Relaxed crystal structures

Ca2Pt8P (Amm2), relaxed in r2SCAN:
{"group": "Amm2", "cell": {"a": 4.245, "b": 17.352, "c": 5.377}, "sites": [["Ca", "4d", 0, 0.1219, 0], ["Pt", "2a", 0, 0, 0.4884], ["Pt", "2b", 0.5, 0, 0.8659], ["Pt", "4d", 0, 0.2007, 0.5015], ["Pt", "4e", 0.5, 0.1095, 0.4965], ["Pt", "4e", 0.5, 0.2479, 0.757], ["P", "2b", 0.5, 0, 0.2708]]}

CaPt4P6 (R-3), relaxed in r2SCAN:
{"group": "R-3", "cell": {"a": 8.198, "c": 9.676}, "sites": [["Ca", "3b", 0, 0, 0.5], ["Pt", "3a", 0, 0, 0], ["Pt", "9e", 0.5, 0, 0], ["P", "18f", 0.2383, 0.9798, 0.8696]]}

BaPt4P6 (R-3), relaxed in r2SCAN:
{"group": "R-3", "cell": {"a": 8.416, "c": 9.603}, "sites": [["Ba", "3b", 0, 0, 0.5], ["Pt", "3a", 0, 0, 0], ["Pt", "9e", 0.5, 0, 0], ["P", "18f", 0.2354, 0.9763, 0.8704]]}

BaPt4P6 (C2/c), relaxed in r2SCAN:
{"group": "C2/c", "cell": {"a": 8.413, "b": 8.038, "c": 11.54, "beta": 90.49}, "sites": [["Ba", "4e", 0, 0.1055, 0.25], ["Pt", "4a", 0, 0, 0], ["Pt", "4b", 0, 0.5, 0], ["Pt", "8f", 0.2138, 0.206, 0.7501], ["P", "8f", 0.1079, 0.4773, 0.6945], ["P", "8f", 0.1382, 0.2461, 0.949], ["P", "8f", 0.2497, 0.134, 0.5521]]}

ScPtP (F-43m), relaxed in r2SCAN:
{"group": "F-43m", "cell": {"a": 6.005}, "sites": [["Sc", "4a", 0, 0, 0], ["Pt", "4c", 0.25, 0.25, 0.25], ["P", "4b", 0.5, 0.5, 0.5]]}

SrPt4P6 (R-3), relaxed in r2SCAN:
{"group": "R-3", "cell": {"a": 8.298, "c": 9.646}, "sites": [["Sr", "3b", 0, 0, 0.5], ["Pt", "3a", 0, 0, 0], ["Pt", "9e", 0.5, 0, 0], ["P", "18f", 0.2371, 0.9783, 0.87]]}

SrPt4P6 (C2/m), relaxed in r2SCAN:
{"group": "C2/m", "cell": {"a": 9.137, "b": 7.385, "c": 5.786, "beta": 88.87}, "sites": [["Sr", "2c", 0, 0, 0.5], ["Pt", "2a", 0, 0, 0], ["Pt", "2b", 0, 0.5, 0], ["Pt", "4f", 0.25, 0.25, 0.5], ["P", "4i", 0.6002, 0, 0.3868], ["P", "8j", 0.1547, 0.2525, 0.8865]]}

SrPt4P6 (P21/c), relaxed in r2SCAN:
{"group": "P2_1/n", "cell": {"a": 11.573, "b": 5.787, "c": 5.816, "beta": 95.41}, "sites": [["Sr", "2a", 0, 0, 0], ["Pt", "2c", 0, 0.5, 0], ["Pt", "2d", 0, 0, 0.5], ["Pt", "4e", 0.2615, -0.0172, -0.0054], ["P", "4e", 0.0489, 0.3854, 0.6187], ["P", "4e", 0.2024, 0.5996, 0.1115], ["P", "4e", 0.3021, 0.3747, 0.8957]]}
